Relaxed structures from a DFT study of the aqueous equilibrium [CoF3(H2O)3]⁻ ⇌ [CoF3(OH)(H2O)2]²⁻ + H⁺

They can include metastable forms and fragments. Learned potentials proposed many of the starting structures.

A dissolved species (1 Co, 3 F, 2 H and 1 O atoms, charge -1, quartet), relaxed in B3LYP-D4 in a continuum of water:
7
pbc="F F F"
Co 0.633 -0.107 0.508
F 1.202 1.656 1.01
F 1.861 -1.004 -0.658
F 0.034 -1.185 1.976
O -1.134 0.264 -0.571
H -1.043 0.897 -1.303
H -1.553 -0.52 -0.962

A dissolved species (1 Co, 3 F, 4 H and 2 O atoms, charge -1, quartet), relaxed in B3LYP-D4 in a continuum of water:
10
pbc="F F F"
Co 0.159 -0.148 -0.023
F 0.117 1.751 0.39
F -1.518 -1.046 -0.422
F 1.858 -0.948 -0.505
O 0.229 -0.902 2.014
O -0.073 0.648 -2.182
H -0.568 -0.704 2.531
H -0.961 0.317 -2.393
H 0.965 -0.551 2.542
H -0.208 1.582 -1.952

A dissolved species (1 Co, 3 F, 4 H and 2 O atoms, charge -1, quartet), relaxed in B3LYP-D4 in a continuum of water:
10
pbc="F F F"
Co -0.12 -0.036 -0.208
F 0.383 -1.545 0.888
F -1.101 -0.353 -1.838
F 0.332 1.777 0.278
O -2.028 0.162 0.976
O 1.857 -0.235 -1.269
H -2.052 1.046 1.376
H -2.002 -0.446 1.732
H 2.381 0.568 -1.12
H 2.351 -0.937 -0.815

A dissolved species (1 Co, 3 F, 6 H and 3 O atoms, charge -1, quartet), relaxed in B3LYP-D4 in a continuum of water:
13
pbc="F F F"
Co -0.31 0.519 0.162
F 1.144 0.478 -1.287
F -0.853 2.402 0.025
F -1.79 -0.296 1.144
O 0.782 -1.594 0.198
O -1.371 0.075 -1.899
O 1.033 0.917 1.817
H 1.238 -1.154 -0.553
H 0.228 -2.28 -0.207
H -1.614 -0.859 -1.991
H -0.441 0.126 -2.205
H 0.676 1.539 2.473
H 1.277 0.126 2.324

A dissolved species (1 Co, 3 F, 6 H and 3 O atoms, charge -1, quartet), relaxed in B3LYP-D4 in a continuum of water:
13
pbc="F F F"
Co 0.069 0.395 -0.54
F -0.799 1.247 -2.081
F -1.565 -0.527 0.297
F 1.96 0.413 -1.029
O -0.218 -1.734 -1.586
O 0.045 2.221 0.625
O 0.708 -0.543 1.528
H 0.418 -2.385 -1.251
H -0.748 2.764 0.48
H -0.227 -0.837 1.501
H 1.233 -1.349 1.404
H 0.075 2.067 1.583
H -0.95 -1.733 -0.932

A dissolved species (1 Co, 3 F, 4 H and 2 O atoms, charge -1, quartet), relaxed in B3LYP-D4 in a continuum of water:
10
pbc="F F F"
Co -0.242 0.017 -0.029
F 0.864 1.422 -0.759
F 0.493 -1.507 0.903
F -2.155 0.138 -0.242
O -0.025 -1.108 -1.964
O -0.315 1.122 1.933
H 0.139 0.58 2.599
H 0.408 -1.957 -1.776
H 0.226 1.926 1.863
H 0.606 -0.632 -2.528

A dissolved species (1 Co, 3 F, 2 H and 1 O atoms, charge -1, quartet), relaxed in B3LYP-D4 in a continuum of water:
7
pbc="F F F"
Co 0.137 -0.776 -0.228
F 0.95 -1.588 1.31
F -1.537 -1.554 -0.75
F 1.338 -0.526 -1.699
O -0.412 1.111 0.52
H -0.77 1.737 -0.132
H 0.295 1.596 0.978

A dissolved species (1 Co, 3 F, 2 H and 1 O atoms, charge -1, quartet), relaxed in B3LYP-D4 in a continuum of water:
7
pbc="F F F"
Co -0.079 0.2 0.791
F 1.285 1.494 1.171
F -1.873 0.845 1.004
F 0.237 -1.491 1.634
O 0.072 -0.047 -1.293
H 0.936 -0.35 -1.617
H -0.577 -0.652 -1.689

A dissolved species (1 Co, 3 F, 4 H and 2 O atoms, charge -1, quartet), relaxed in B3LYP-D4 in a continuum of water:
10
pbc="F F F"
Co -0.222 0.019 -0.069
F 0.867 -1.393 -0.81
F 0.461 1.262 1.241
F -2.048 0.181 -0.668
O 0.479 1.445 -1.666
O -0.815 -1.393 1.584
H -0.561 -1.017 2.443
H 1.062 2.096 -1.242
H -0.271 -2.192 1.498
H 1.046 0.993 -2.311

A dissolved species (1 Co, 3 F, 6 H and 3 O atoms, charge -1, quartet), relaxed in B3LYP-D4 in a continuum of water:
13
pbc="F F F"
Co 0.628 -0.024 -0.489
F 0.214 -0.14 -2.435
F 1.842 1.557 -0.39
F 1.865 -1.563 -0.209
O 0.688 0.454 1.741
O -0.791 -1.758 -0.053
O -1.175 1.348 -0.695
H -1.202 1.081 -1.634
H 1.24 1.219 1.485
H 0.019 -2.288 0.085
H -1.985 0.98 -0.307
H -1.207 -1.707 0.823
H -0.136 0.84 2.079

A dissolved species with 12 outer waters (1 Co, 3 F, 26 H and 13 O atoms, charge -1, quartet), relaxed in B3LYP-D4 in a continuum of water:
43
pbc="F F F"
Co 0.046 0.242 1.666
F 1.163 1.834 1.692
F 1.047 -1.208 0.81
F -0.498 -0.316 3.422
O -1.613 0.697 0.605
H -1.983 -0.051 0.063
H -1.52 1.476 -0.008
O -2.461 -1.417 -0.806
H -3.319 -1.412 -1.256
H -2.489 -2.162 -0.136
O 0.362 -3.835 0.844
H 0.466 -4.035 -0.114
H 0.656 -2.9 0.916
O -2.574 -1.928 3.435
H -1.809 -1.296 3.453
H -3.364 -1.367 3.441
O 2.581 4.711 -0.668
H 2.41 4.987 -1.581
H 2.698 3.729 -0.714
O 0.145 -1.315 -1.74
H -0.822 -1.351 -1.56
H 0.537 -1.272 -0.838
O 0.243 4.196 0.796
H 1.026 4.51 0.287
H 0.561 3.366 1.224
O 0.704 1.348 -2.391
H 0.473 0.406 -2.214
H -0.025 1.869 -1.988
O 2.655 1.96 -0.556
H 1.983 1.725 -1.246
H 2.148 1.918 0.288
O 0.635 -4.042 -1.953
H -0.127 -4.464 -2.377
H 0.453 -3.072 -2.01
O -2.346 -3.319 1.055
H -1.388 -3.563 1.01
H -2.445 -2.838 1.912
O 3.58 -0.677 -0.068
H 2.715 -0.964 0.291
H 3.411 0.261 -0.3
O -1.215 2.82 -0.987
H -0.728 3.436 -0.37
H -1.974 3.315 -1.33

A dissolved species with 12 outer waters (1 Co, 3 F, 26 H and 13 O atoms, charge -1, quartet), relaxed in B3LYP-D4 in a continuum of water:
43
pbc="F F F"
Co -0.27 0.42 0.018
F 0.507 1.723 1.244
F 0.628 0.576 -1.702
F -0.058 -1.394 0.663
O -2.224 0.893 -0.128
H -2.743 0.195 -0.632
H -2.639 0.955 0.779
O -1.639 -3.004 -0.794
H -1.234 -2.986 -1.692
H -1.031 -2.47 -0.234
O 3.056 0.983 1.384
H 2.124 1.312 1.381
H 3.199 0.663 0.46
O -3.137 0.971 2.39
H -3.59 1.79 2.646
H -2.273 0.985 2.885
O 0.373 -1.546 3.309
H 0.2 -1.564 2.339
H 1.341 -1.372 3.374
O -2.395 -0.65 -4.001
H -1.865 0.191 -3.95
H -2.877 -0.615 -4.84
O -0.68 1.002 3.551
H -0.349 0.071 3.578
H -0.209 1.378 2.772
O 4.835 2.941 2.147
H 4.18 2.267 1.844
H 4.512 3.778 1.781
O -0.831 1.527 -3.68
H -1.323 2.284 -3.328
H -0.265 1.215 -2.93
O 3.216 0.13 -1.241
H 3.748 0.723 -1.793
H 2.279 0.308 -1.499
O -3.458 -1.038 -1.463
H -3.196 -0.887 -2.399
H -2.888 -1.796 -1.179
O -0.648 -2.704 -3.383
H -1.274 -2.011 -3.702
H -0.782 -3.459 -3.975
O 3.106 -0.972 3.294
H 3.131 -0.26 2.605
H 3.443 -0.553 4.1

A dissolved species with 12 outer waters (1 Co, 3 F, 28 H and 14 O atoms, charge -1, quartet), relaxed in B3LYP-D4 in a continuum of water:
46
pbc="F F F"
Co 1.166 0.31 -0.705
F 1.29 1.944 0.426
F -0.059 -1.234 -0.338
F 2.717 0.135 -1.933
O 2.468 -0.693 0.739
O -0.091 1.26 -2.083
H 2.154 -0.691 1.672
H -0.812 0.726 -2.503
H 3.351 -0.27 0.718
H -0.531 2.025 -1.636
O 1.991 -1.375 -3.968
H 1.767 -0.783 -4.702
H 2.302 -0.776 -3.242
O -0.114 3.583 4.382
H -0.105 2.82 3.753
H -0.983 3.992 4.257
O -4.102 -2.704 0.381
H -3.579 -1.911 0.11
H -4.295 -2.559 1.319
O -0.319 -2.38 -2.8
H 0.5 -2.067 -3.255
H -0.203 -2.081 -1.872
O -2.037 -0.32 -3.161
H -2.342 -0.171 -4.068
H -1.479 -1.143 -3.18
O 4.748 0.582 -0.29
H 5.499 -0.001 -0.478
H 4.105 0.423 -1.024
O -0.075 1.473 2.63
H 0.475 1.681 1.833
H 0.31 0.634 2.97
O 1.195 -0.91 3.193
H 1.583 -1.23 4.02
H 0.61 -1.637 2.853
O -0.885 3.287 -0.426
H -0.032 2.989 -0.036
H -1.555 2.831 0.136
O -2.618 -0.512 -0.404
H -1.673 -0.788 -0.329
H -2.715 -0.339 -1.362
O -2.492 1.732 1.252
H -1.704 1.536 1.809
H -2.589 0.944 0.668
O -0.435 -2.623 1.89
H -0.278 -2.175 1.023
H -0.124 -3.532 1.766

A dissolved species with 12 outer waters (1 Co, 3 F, 28 H and 14 O atoms, charge -1, quartet), relaxed in B3LYP-D4 in a continuum of water:
46
pbc="F F F"
Co 1.32 0.103 -0.543
F 1.284 1.855 0.386
F -0.074 -1.325 -0.535
F 2.849 -0.003 -1.815
O 2.386 -0.929 0.934
O 0.162 1.096 -2.115
H 1.996 -0.915 1.842
H -0.552 0.592 -2.568
H 3.318 -0.624 0.971
H -0.284 1.883 -1.725
O 0.846 -1.013 3.184
H 1.086 -1.371 4.051
H 0.205 -1.659 2.774
O -0.768 3.251 -0.608
H 0.047 2.925 -0.162
H -1.487 2.825 -0.086
O -0.764 -2.597 1.743
H -1.722 -2.377 1.789
H -0.473 -2.2 0.89
O -2.524 1.766 0.997
H -1.777 1.558 1.604
H -2.59 0.981 0.406
O -3.477 -1.888 1.568
H -3.318 -1.382 0.738
H -3.75 -1.221 2.215
O 4.817 0.047 -0.007
H 5.489 -0.628 -0.184
H 4.215 0.026 -0.79
O -1.869 -0.359 -3.377
H -2.078 -0.152 -4.3
H -1.316 -1.183 -3.396
O -0.315 3.534 4.322
H -0.276 2.784 3.679
H -1.101 4.037 4.062
O -0.149 -2.431 -3.002
H 0.685 -2.087 -3.403
H -0.097 -2.134 -2.066
O -0.212 1.454 2.537
H 0.39 1.64 1.775
H 0.107 0.592 2.891
O 2.209 -1.341 -3.986
H 2.021 -0.694 -4.682
H 2.479 -0.8 -3.199
O -2.583 -0.487 -0.636
H -2.713 -0.365 -1.596
H -1.643 -0.785 -0.577

A dissolved species with 12 outer waters (1 Co, 3 F, 30 H and 15 O atoms, charge -1, quartet), relaxed in B3LYP-D4 in a continuum of water:
49
pbc="F F F"
Co -0.848 0.412 -0.383
F -1.297 -0.462 -2.183
F -0.273 2.201 -1.226
F 1.076 -0.351 -0.43
O -0.48 1.275 1.586
O -1.546 -1.383 0.598
O -2.896 1.129 -0.23
H -2.928 2.089 -0.426
H 0.449 1.612 1.705
H -1.13 -1.48 1.48
H -3.428 0.685 -0.932
H -1.374 -2.234 0.118
H -1.066 2.046 1.799
O -1.003 -3.693 -0.737
H -0.04 -3.506 -0.892
H -1.024 -4.46 -0.146
O 3.222 -3.335 1.038
H 2.939 -2.469 1.425
H 2.882 -4.005 1.65
O 2.205 2.931 -0.687
H 1.259 2.71 -0.892
H 2.699 2.208 -1.131
O 2.094 2.053 1.911
H 2.239 2.371 0.984
H 2.413 1.128 1.927
O 1.54 -2.861 -1.147
H 1.354 -1.923 -0.894
H 2.159 -3.172 -0.447
O -3.87 -0.319 -2.36
H -2.887 -0.481 -2.391
H -4.262 -1.168 -2.106
O 3.13 0.546 -1.842
H 3.919 0.145 -1.447
H 2.371 0.165 -1.336
O 2.331 -0.84 1.836
H 1.579 -0.979 2.449
H 1.877 -0.659 0.974
O -2.003 3.484 2.086
H -2.157 3.736 1.145
H -2.881 3.264 2.434
O -2.199 3.783 -0.622
H -1.393 3.291 -0.95
H -2.398 4.475 -1.269
O 0.303 -1.975 -3.645
H 0.854 -2.435 -2.989
H -0.291 -1.405 -3.094
O -0.221 -1.003 3.041
H -0.401 -0.086 2.718
H -0.6 -1.057 3.931

A dissolved species with 12 outer waters (1 Co, 3 F, 30 H and 15 O atoms, charge -1, quartet), relaxed in B3LYP-D4 in a continuum of water:
49
pbc="F F F"
Co -0.354 0.376 -1.077
F 0.055 -0.939 -2.612
F 1.346 1.469 -1.348
F 0.387 -0.868 0.396
O -0.871 1.821 0.421
O -2.269 -0.636 -0.811
O -1.326 1.657 -2.572
H -1.732 1.074 -3.258
H -0.705 2.736 0.111
H -2.055 -1.563 -0.55
H -2.052 2.181 -2.2
H -2.711 -0.25 -0.019
H -1.773 1.757 0.79
O 2.893 -0.868 1.285
H 3.269 -0.088 0.815
H 1.965 -0.91 0.949
O -0.106 -3.569 -2.514
H -0.744 -3.834 -3.192
H -0.029 -2.586 -2.603
O -1.902 -0.37 -4.32
H -2.7 -0.873 -4.099
H -1.194 -0.745 -3.744
O -3.101 0.59 1.518
H -3.954 0.627 1.975
H -2.469 0.137 2.127
O 0.537 -2.049 4.454
H 1.292 -1.414 4.345
H 0.289 -1.991 5.389
O 0.464 3.898 -0.812
H 0.069 4.28 -1.61
H 0.874 3.046 -1.111
O 0.452 1.747 3.555
H 0.594 2.306 2.777
H -0.112 1.004 3.222
O -1.144 -3.038 0.026
H -0.839 -3.384 -0.842
H -0.471 -2.354 0.249
O 3.672 1.359 -0.185
H 3.733 2.147 0.375
H 2.785 1.428 -0.632
O -0.912 -0.483 2.684
H -0.42 -0.651 1.843
H -0.538 -1.116 3.339
O 2.48 -0.187 3.912
H 2.681 -0.43 2.972
H 1.872 0.582 3.83
O 1.916 -0.122 -4.346
H 1.627 -0.481 -5.197
H 1.231 -0.424 -3.703

A dissolved species with 12 outer waters (1 Co, 3 F, 30 H and 15 O atoms, charge -1, quartet), relaxed in B3LYP-D4 in a continuum of water:
49
pbc="F F F"
Co -0.265 0.231 0.68
F -0.8 2.072 -0.124
F -0.407 -0.756 -1.134
F 0.329 -1.556 1.56
O -2.334 -0.236 1.056
O -0.215 1.181 2.637
O 1.775 0.852 0.449
H -2.867 0.553 0.794
H -2.627 -0.931 0.42
H 0.471 0.761 3.199
H 0.031 2.128 2.527
H 2.468 0.366 0.959
H 2.109 0.89 -0.478
O 1.827 -1.754 -2.102
H 0.942 -1.435 -1.791
H 2.204 -2.153 -1.287
O -3.453 2.011 -0.121
H -3.675 1.543 -0.957
H -2.484 2.183 -0.197
O 2.603 0.833 -2.177
H 2.438 -0.145 -2.253
H 3.545 0.967 -2.355
O 1.56 -0.678 3.711
H 1.415 -1.174 4.53
H 1.073 -1.166 2.999
O 2.489 -2.641 0.476
H 1.642 -2.313 0.871
H 2.536 -3.584 0.696
O -2.837 -1.877 -1.123
H -1.896 -1.608 -1.233
H -3.325 -1.192 -1.626
O 3.682 -0.555 1.893
H 3.116 -0.604 2.693
H 3.473 -1.388 1.416
O -3.775 0.475 -2.445
H -4.424 0.611 -3.152
H -2.882 0.59 -2.867
O -1.211 0.549 -3.315
H -0.905 0.017 -2.541
H -0.719 1.391 -3.193
O -1.345 -3.622 1.459
H -0.73 -2.853 1.52
H -1.106 -4.188 2.207
O 0.093 3.755 1.697
H -0.219 3.237 0.914
H 1.003 4.009 1.484
O 0.437 2.643 -2.424
H 1.236 2.076 -2.402
H 0.005 2.483 -1.551

A dissolved species with 12 outer waters (1 Co, 3 F, 30 H and 15 O atoms, charge -1, quartet), relaxed in B3LYP-D4 in a continuum of water:
49
pbc="F F F"
Co -0.56 0.669 -0.287
F -1.193 2.624 -0.168
F -0.939 0.594 -2.309
F 0.12 -1.288 -0.323
O -2.604 0.037 0.069
O -0.305 0.693 1.886
O 1.46 1.284 -0.632
H -2.691 -0.516 0.873
H -2.904 -0.502 -0.701
H 0.5 0.225 2.238
H -0.251 1.631 2.187
H 1.687 2.244 -0.564
H 2.16 0.802 -0.136
O 2.476 -2.154 -1.1
H 1.561 -1.866 -0.849
H 2.536 -3.081 -0.823
O -0.243 4.27 -1.97
H -0.679 3.672 -1.308
H -0.064 3.67 -2.73
O -0.154 -2.772 1.844
H -0.911 -2.335 2.288
H -0.042 -2.232 1.021
O 2.081 3.957 -0.6
H 1.263 4.206 -1.106
H 1.967 4.354 0.277
O -2.243 -1.068 2.615
H -2.777 -0.908 3.407
H -1.599 -0.32 2.559
O 0.184 2.301 -3.9
H 1.126 2.079 -3.943
H -0.219 1.607 -3.307
O 1.732 -0.819 2.812
H 1.24 -1.635 2.581
H 2.398 -0.705 2.096
O -2.933 -1.146 -2.398
H -2.203 -0.49 -2.526
H -2.451 -1.984 -2.213
O -0.449 3.42 2.179
H 0.402 3.879 2.11
H -0.736 3.256 1.24
O -1.189 -3.203 -1.699
H -1.371 -3.855 -0.987
H -0.682 -2.496 -1.237
O 3.358 -0.3 0.644
H 4.305 -0.096 0.637
H 3.224 -1.047 0.004
O -1.487 -4.84 0.581
H -0.933 -5.635 0.561
H -0.97 -4.18 1.107

A dissolved species (1 Co, 3 F, 1 H and 1 O atoms, charge -2, quartet), relaxed in B3LYP-D4 in a continuum of water:
6
pbc="F F F"
Co 0.204 -0.045 -0.315
F -0.298 -1.798 -1.026
F -0.529 1.288 -1.548
F 2.165 0.09 -0.37
O -0.292 0.251 1.559
H -1.25 0.215 1.7

A dissolved species with 12 outer waters (1 Co, 3 F, 25 H and 13 O atoms, charge -2, quartet), relaxed in B3LYP-D4 in a continuum of water:
42
pbc="F F F"
Co 0.001 0.74 -0.952
F -1.016 -0.544 -2.041
F -0.491 2.523 -1.679
F 1.902 0.43 -1.27
O -0.317 0.668 0.961
H -1.264 0.787 1.167
O 0.546 4.428 -0.07
H 0.572 5.242 -0.593
H 0.177 3.753 -0.682
O -1.362 -3.19 0.87
H -1.576 -3.934 1.45
H -0.641 -2.677 1.324
O 4.641 -3.272 -0.941
H 4.983 -3.493 -0.062
H 3.771 -2.831 -0.767
O 0.654 -1.622 1.794
H 0.243 -0.745 1.5
H 1.295 -1.824 1.072
O 1.411 1.899 2.615
H 1.739 1.126 3.117
H 0.746 1.5 1.989
O -2.991 2.981 -0.816
H -2.075 2.853 -1.156
H -2.976 3.851 -0.389
O -3.234 0.931 1.095
H -3.226 0.106 0.554
H -3.194 1.66 0.436
O -3.037 -1.371 -0.46
H -2.555 -2.036 0.078
H -2.355 -1.056 -1.098
O -0.081 -3.036 -1.645
H -0.553 -3.26 -0.815
H -0.425 -2.139 -1.871
O -0.15 2.947 -4.301
H -0.381 3.875 -4.456
H -0.283 2.816 -3.334
O 2.234 -2.052 -0.481
H 1.477 -2.487 -0.945
H 2.192 -1.109 -0.793
O 2.202 -0.607 3.81
H 1.633 -1.051 3.129
H 1.762 -0.78 4.655

A dissolved species with 12 outer waters (1 Co, 3 F, 25 H and 13 O atoms, charge -2, quartet), relaxed in B3LYP-D4 in a continuum of water:
42
pbc="F F F"
Co 0.029 0.679 -0.384
F -1.35 -0.606 -0.944
F -0.282 2.284 -1.468
F 1.773 -0.086 -0.894
O 0.06 1.063 1.523
H -0.812 1.372 1.829
O -2.757 1.594 1.94
H -2.939 0.649 1.685
H -3.376 1.801 2.656
O -3.05 -0.956 1.067
H -2.461 -0.863 0.28
H -2.559 -1.571 1.662
O 2.161 2.467 2.208
H 1.315 1.965 1.974
H 1.963 2.937 3.031
O 0.726 -1.193 2.755
H 1.505 -1.45 2.211
H 0.437 -0.33 2.332
O -1.519 -2.677 2.621
H -1.819 -2.789 3.535
H -0.661 -2.174 2.689
O 4.174 0.65 2.453
H 4.257 0.423 3.391
H 3.445 1.324 2.417
O 2.965 -1.455 1.073
H 2.547 -0.98 0.315
H 3.453 -0.75 1.557
O -0.903 -1.297 -3.482
H 0.077 -1.202 -3.524
H -1.123 -1.053 -2.551
O -1.612 -3.893 -3.961
H -2.066 -3.88 -4.816
H -1.359 -2.948 -3.797
O 1.863 -0.958 -3.378
H 1.886 -0.646 -2.437
H 2.325 -1.81 -3.372
O -2.575 3.229 -0.354
H -1.746 2.921 -0.781
H -2.664 2.669 0.447
O 0.362 2.198 -4.037
H 0.113 2.255 -3.082
H 0.194 3.085 -4.388

A dissolved species with 12 outer waters (1 Co, 3 F, 29 H and 15 O atoms, charge -2, quartet), relaxed in B3LYP-D4 in a continuum of water:
48
pbc="F F F"
Co 0.056 0.697 -0.47
F -0.969 2.543 -0.217
F 0.438 0.554 1.554
F -1.752 -0.291 -0.306
O 1.248 -0.918 -0.899
O 1.797 2.047 -0.755
O -0.281 0.878 -2.676
H 1.072 -1.216 -1.802
H 1.799 2.754 -0.08
H 2.621 1.523 -0.641
H -0.611 1.788 -2.853
H -1.036 0.284 -2.901
O -2.494 -0.766 -2.774
H -2.341 -0.593 -1.81
H -2.296 -1.724 -2.863
O -1.617 -2.867 0.101
H -0.669 -3.028 0.329
H -1.678 -1.878 -0.007
O -1.827 -3.502 -2.559
H -2.567 -4.115 -2.681
H -1.766 -3.364 -1.578
O 0.821 4.013 1.032
H 0.069 3.571 0.56
H 0.778 4.947 0.779
O 2.612 -2.435 2.846
H 2.07 -2.696 2.067
H 2.79 -1.479 2.688
O 1.089 -3.033 0.573
H 1.504 -3.754 0.076
H 1.187 -2.202 -0.018
O -1.281 3.478 -2.63
H -0.61 4.159 -2.785
H -1.196 3.243 -1.668
O 3.618 0.017 -0.497
H 4.283 -0.286 -1.132
H 2.741 -0.45 -0.732
O 2.958 0.266 2.211
H 3.389 0.178 1.336
H 2.002 0.404 1.978
O -0.053 2.466 3.275
H 0.289 3.212 2.745
H 0.119 1.694 2.673
O -2.579 2.635 1.928
H -1.847 2.597 2.578
H -2.092 2.584 1.074
O -3.335 -3.829 2.007
H -2.715 -3.491 1.313
H -3.739 -4.616 1.612

A dissolved species with 12 outer waters (1 Co, 3 F, 29 H and 15 O atoms, charge -2, quartet), relaxed in B3LYP-D4 in a continuum of water:
48
pbc="F F F"
Co -0.535 -0.865 -0.784
F -1.543 0.466 0.325
F -0.514 -2.273 0.676
F -1.83 -1.872 -1.942
O 1.425 -0.66 -0.948
O 2.342 0.112 1.441
O -0.613 0.586 -2.527
H 1.654 -0.008 -1.625
H 1.796 -0.457 2.03
H 2.021 -0.131 0.523
H -0.315 1.508 -2.338
H -1.549 0.645 -2.81
O 1.451 2.468 2.341
H 1.861 1.641 1.955
H 2.185 3.071 2.532
O -3.816 1.479 -0.585
H -3.6 2.436 -0.598
H -3 1.067 -0.207
O -0.521 -2.448 -4.171
H -0.043 -1.631 -4.378
H -1.015 -2.234 -3.341
O 2.151 -3.827 3.137
H 1.927 -4.003 2.184
H 3.096 -3.613 3.137
O -3.366 0.083 -2.956
H -3.625 0.61 -2.164
H -2.932 -0.72 -2.583
O -0.044 0.902 4.189
H 0.464 1.534 3.641
H 0.164 0.028 3.792
O 1.333 -4.163 0.559
H 0.599 -3.498 0.577
H 2.002 -3.743 -0.033
O 0.599 -1.507 2.927
H 1.156 -2.286 3.152
H 0.116 -1.779 2.103
O 3.018 -2.737 -1.111
H 3.838 -2.483 -0.664
H 2.428 -1.916 -1.067
O -2.885 4.155 -0.365
H -2.626 4.543 -1.215
H -2.042 3.839 0.033
O -0.627 2.89 0.607
H -0.95 1.952 0.542
H 0.12 2.864 1.25
O 0.349 3.079 -1.909
H 0.017 3.099 -0.973
H -0.118 3.799 -2.359
